Relaxed structures from a DFT study of these cases:
- rutile TiO2 with 2 Ga for Ti and 1 O vacancy in 24 formula units; lowest arrangement found, stress-free
- anatase TiO2 with 2 Ga for Ti and 1 O vacancy in 24 formula units; lowest arrangement found, stress-free

They can include metastable forms, forms that only their symmetry keeps from distorting, and reference structures, such as a clean host or a free molecule. Many lattices were held, and may come from another functional. Learned potentials proposed many of the starting structures, and made any amorphous part.

A crystal, started in the anatase structure (Ga2Ti22O47), loosely relaxed in PBEsol with the lattice free:
{"group": "Pm", "cell": {"a": 9.646, "b": 7.502, "c": 11.382, "beta": 90.27}, "sites": [["Ga", "1a", 0.2341, 0, 0.6542], ["Ga", "1a", 0.5126, 0, 0.4836], ["O", "1a", 0.0361, 0, 0.6686], ["O", "1a", 0.0407, 0, 0.0087], ["O", "1a", 0.0449, 0, 0.345], ["O", "1a", 0.2815, 0, 0.1771], ["O", "1a", 0.3144, 0, 0.5061], ["O", "1a", 0.3512, 0, 0.7814], ["O", "1a", 0.4432, 0, 0.0079], ["O", "1a", 0.4551, 0, 0.3269], ["O", "1a", 0.7064, 0, 0.1702], ["O", "1a", 0.7122, 0, 0.8351], ["O", "1a", 0.7135, 0, 0.4987], ["O", "1b", 0.0392, 0.5, 0.6757], ["O", "1b", 0.0448, 0.5, 0.3351], ["O", "1b", 0.0458, 0.5, 0.0075], ["O", "1b", 0.2944, 0.5, 0.169], ["O", "1b", 0.2944, 0.5, 0.8363], ["O", "1b", 0.2965, 0.5, 0.502], ["O", "1b", 0.4563, 0.5, 0.0028], ["O", "1b", 0.4566, 0.5, 0.672], ["O", "1b", 0.4585, 0.5, 0.3359], ["O", "1b", 0.7059, 0.5, 0.5], ["O", "1b", 0.7087, 0.5, 0.1703], ["O", "1b", 0.7098, 0.5, 0.8358], ["O", "2c", 0.2005, 0.2559, 0.6626], ["O", "2c", 0.2071, 0.2503, 0.3399], ["O", "2c", 0.2084, 0.2469, 0.996], ["O", "2c", 0.5453, 0.251, 0.1657], ["O", "2c", 0.5455, 0.2492, 0.511], ["O", "2c", 0.5489, 0.2508, 0.84], ["O", "2c", 0.7927, 0.252, 0.67], ["O", "2c", 0.7943, 0.2515, 0.3355], ["O", "2c", 0.7956, 0.2511, 0.0038], ["O", "2c", 0.9561, 0.2565, 0.5031], ["O", "2c", 0.9583, 0.2497, 0.8381], ["O", "2c", 0.9583, 0.248, 0.1711], ["Ti", "1a", 0.2416, 0, 0.0262], ["Ti", "1a", 0.2477, 0, 0.3483], ["Ti", "1a", 0.5077, 0, 0.1725], ["Ti", "1a", 0.5081, 0, 0.8572], ["Ti", "1b", 0.25, 0.5, 0.6693], ["Ti", "1b", 0.2533, 0.5, 0.0004], ["Ti", "1b", 0.2538, 0.5, 0.3374], ["Ti", "1b", 0.4982, 0.5, 0.1702], ["Ti", "1b", 0.4995, 0.5, 0.5059], ["Ti", "1b", 0.5008, 0.5, 0.8363], ["Ti", "2c", 0.7518, 0.2516, 0.5041], ["Ti", "2c", 0.7538, 0.2514, 0.8349], ["Ti", "2c", 0.7544, 0.2533, 0.1703], ["Ti", "2c", 0.9982, 0.2519, 0.0025], ["Ti", "2c", 0.9988, 0.2522, 0.3382], ["Ti", "2c", 0.999, 0.2529, 0.6699]]}

A crystal, started in the anatase structure (Ga2Ti22O47), relaxed in PBEsol with the lattice free:
{"group": "P2/m", "cell": {"a": 7.591, "b": 11.228, "c": 9.672, "beta": 90.31}, "sites": [["Ga", "2n", 0.4061, 0.5, 0.3659], ["O", "1f", 0, 0.5, 0.5], ["O", "2m", 0.1271, 0, 0.0814], ["O", "2m", 0.1299, 0, 0.6689], ["O", "2m", 0.3747, 0, 0.3321], ["O", "2m", 0.3759, 0, 0.9192], ["O", "2n", 0.1247, 0.5, 0.8416], ["O", "2n", 0.3601, 0.5, 0.5642], ["O", "2n", 0.3868, 0.5, 0.1643], ["O", "4o", 0.1223, 0.1646, 0.8333], ["O", "4o", 0.1236, 0.1655, 0.4197], ["O", "4o", 0.1255, 0.3313, 0.0826], ["O", "4o", 0.1256, 0.3316, 0.6759], ["O", "4o", 0.3648, 0.3354, 0.3314], ["O", "4o", 0.3739, 0.3302, 0.9193], ["O", "4o", 0.3753, 0.1699, 0.5813], ["O", "4o", 0.3777, 0.1676, 0.1709], ["Ti", "2m", 0.1274, 0, 0.88], ["Ti", "2m", 0.3773, 0, 0.1278], ["Ti", "2n", 0.1469, 0.5, 0.6435], ["Ti", "4o", 0.1243, 0.3291, 0.8794], ["Ti", "4o", 0.1254, 0.1656, 0.6238], ["Ti", "4o", 0.3738, 0.1698, 0.3772], ["Ti", "4o", 0.375, 0.3325, 0.1222]]}

A crystal, started in the anatase structure (Ga2Ti22O47), relaxed in r2SCAN+rVV10 with the lattice free:
{"group": "P2/m", "cell": {"a": 7.592, "b": 11.243, "c": 9.647, "beta": 90.27}, "sites": [["Ga", "2n", 0.4052, 0.5, 0.3665], ["O", "1f", 0, 0.5, 0.5], ["O", "2m", 0.1271, 0, 0.0819], ["O", "2m", 0.1304, 0, 0.6684], ["O", "2m", 0.3754, 0, 0.3329], ["O", "2m", 0.3759, 0, 0.9188], ["O", "2n", 0.1256, 0.5, 0.8421], ["O", "2n", 0.361, 0.5, 0.5651], ["O", "2n", 0.3873, 0.5, 0.1641], ["O", "4o", 0.1223, 0.1646, 0.8339], ["O", "4o", 0.1237, 0.1652, 0.4193], ["O", "4o", 0.1252, 0.3317, 0.6755], ["O", "4o", 0.1255, 0.3316, 0.083], ["O", "4o", 0.3637, 0.3361, 0.3324], ["O", "4o", 0.374, 0.33, 0.9189], ["O", "4o", 0.3754, 0.1705, 0.582], ["O", "4o", 0.3774, 0.1677, 0.1707], ["Ti", "2m", 0.1274, 0, 0.8799], ["Ti", "2m", 0.3775, 0, 0.1283], ["Ti", "2n", 0.1473, 0.5, 0.6434], ["Ti", "4o", 0.1245, 0.329, 0.8793], ["Ti", "4o", 0.1254, 0.1656, 0.624], ["Ti", "4o", 0.3738, 0.17, 0.377], ["Ti", "4o", 0.3749, 0.3329, 0.1228]]}

A crystal, started in the anatase structure (Ga2Ti22O47), relaxed in r2SCAN+rVV10 with the lattice free:
{"group": "Pm", "cell": {"a": 7.59, "b": 11.245, "c": 9.639, "beta": 90.24}, "sites": [["Ga", "1b", 0.7798, 0.5, 0.4988], ["Ga", "1b", 0.9697, 0.5, 0.7656], ["O", "1a", 0.2404, 0, 0.4604], ["O", "1a", 0.2442, 0, 0.0468], ["O", "1a", 0.4981, 0, 0.2108], ["O", "1a", 0.5009, 0, 0.7972], ["O", "1a", 0.7449, 0, 0.4627], ["O", "1a", 0.7467, 0, 0.0484], ["O", "1a", 0.9931, 0, 0.7969], ["O", "1a", 0.9948, 0, 0.211], ["O", "1b", 0.0157, 0.5, 0.5682], ["O", "1b", 0.2445, 0.5, 0.287], ["O", "1b", 0.4012, 0.5, 0.6078], ["O", "1b", 0.497, 0.5, 0.9698], ["O", "1b", 0.7369, 0.5, 0.6988], ["O", "1b", 0.7606, 0.5, 0.2951], ["O", "1b", 0.9868, 0.5, 0.9669], ["O", "2c", 0.0099, 0.3356, 0.798], ["O", "2c", 0.2409, 0.3308, 0.4538], ["O", "2c", 0.2458, 0.3308, 0.0468], ["O", "2c", 0.2463, 0.1638, 0.7101], ["O", "2c", 0.2502, 0.1643, 0.2949], ["O", "2c", 0.4886, 0.333, 0.8034], ["O", "2c", 0.4939, 0.1663, 0.5485], ["O", "2c", 0.4954, 0.1652, 0.9625], ["O", "2c", 0.4966, 0.3329, 0.2127], ["O", "2c", 0.738, 0.3365, 0.463], ["O", "2c", 0.7448, 0.331, 0.0481], ["O", "2c", 0.7452, 0.1723, 0.7122], ["O", "2c", 0.7469, 0.168, 0.3005], ["O", "2c", 0.9929, 0.1674, 0.9595], ["O", "2c", 0.9947, 0.1689, 0.5479], ["O", "2c", 0.9967, 0.329, 0.2108], ["Ti", "1a", 0.2439, 0, 0.2489], ["Ti", "1a", 0.4987, 0, 0.0082], ["Ti", "1a", 0.7477, 0, 0.2583], ["Ti", "1a", 0.9928, 0, 0.0017], ["Ti", "1b", 0.2275, 0.5, 0.4838], ["Ti", "1b", 0.5194, 0.5, 0.7685], ["Ti", "2c", 0.2446, 0.1652, 0.5055], ["Ti", "2c", 0.2462, 0.3282, 0.2502], ["Ti", "2c", 0.4953, 0.3302, 0.0082], ["Ti", "2c", 0.4953, 0.166, 0.7535], ["Ti", "2c", 0.7443, 0.1703, 0.5066], ["Ti", "2c", 0.7455, 0.3335, 0.2529], ["Ti", "2c", 0.9959, 0.3324, 0.0073], ["Ti", "2c", 0.9964, 0.1698, 0.7529]]}

A crystal, started in the anatase structure (Ga2Ti22O47), relaxed in LDA with the lattice free:
{"group": "Pm", "cell": {"a": 7.526, "b": 11.145, "c": 9.582, "beta": 90.3}, "sites": [["Ga", "1b", 0.7789, 0.5, 0.4983], ["Ga", "1b", 0.9695, 0.5, 0.7652], ["O", "1a", 0.2397, 0, 0.4599], ["O", "1a", 0.2444, 0, 0.0468], ["O", "1a", 0.4982, 0, 0.211], ["O", "1a", 0.5006, 0, 0.7978], ["O", "1a", 0.7445, 0, 0.4626], ["O", "1a", 0.7467, 0, 0.0488], ["O", "1a", 0.9943, 0, 0.7969], ["O", "1a", 0.9953, 0, 0.2106], ["O", "1b", 0.0148, 0.5, 0.5677], ["O", "1b", 0.246, 0.5, 0.2864], ["O", "1b", 0.3968, 0.5, 0.6109], ["O", "1b", 0.4964, 0.5, 0.9705], ["O", "1b", 0.7361, 0.5, 0.6979], ["O", "1b", 0.7609, 0.5, 0.2948], ["O", "1b", 0.9862, 0.5, 0.9667], ["O", "2c", 0.0097, 0.3353, 0.7984], ["O", "2c", 0.2411, 0.3309, 0.4536], ["O", "2c", 0.2458, 0.3306, 0.0468], ["O", "2c", 0.2465, 0.1641, 0.7101], ["O", "2c", 0.2508, 0.1644, 0.2955], ["O", "2c", 0.4896, 0.3327, 0.8038], ["O", "2c", 0.4938, 0.166, 0.5485], ["O", "2c", 0.4955, 0.1651, 0.9622], ["O", "2c", 0.4969, 0.3324, 0.2125], ["O", "2c", 0.7371, 0.3361, 0.4623], ["O", "2c", 0.7449, 0.3309, 0.0483], ["O", "2c", 0.7453, 0.1717, 0.7118], ["O", "2c", 0.748, 0.1678, 0.3007], ["O", "2c", 0.9924, 0.1674, 0.9591], ["O", "2c", 0.9947, 0.169, 0.548], ["O", "2c", 0.997, 0.3292, 0.2107], ["Ti", "1a", 0.2445, 0, 0.2492], ["Ti", "1a", 0.4983, 0, 0.0082], ["Ti", "1a", 0.7479, 0, 0.2577], ["Ti", "1a", 0.9932, 0, 0.002], ["Ti", "1b", 0.2268, 0.5, 0.4834], ["Ti", "1b", 0.5191, 0.5, 0.7698], ["Ti", "2c", 0.2447, 0.1654, 0.5055], ["Ti", "2c", 0.2468, 0.3284, 0.2499], ["Ti", "2c", 0.4953, 0.3301, 0.0085], ["Ti", "2c", 0.4954, 0.166, 0.7534], ["Ti", "2c", 0.7441, 0.1699, 0.5068], ["Ti", "2c", 0.7461, 0.3332, 0.2525], ["Ti", "2c", 0.9958, 0.3322, 0.0076], ["Ti", "2c", 0.9966, 0.1696, 0.7526]]}
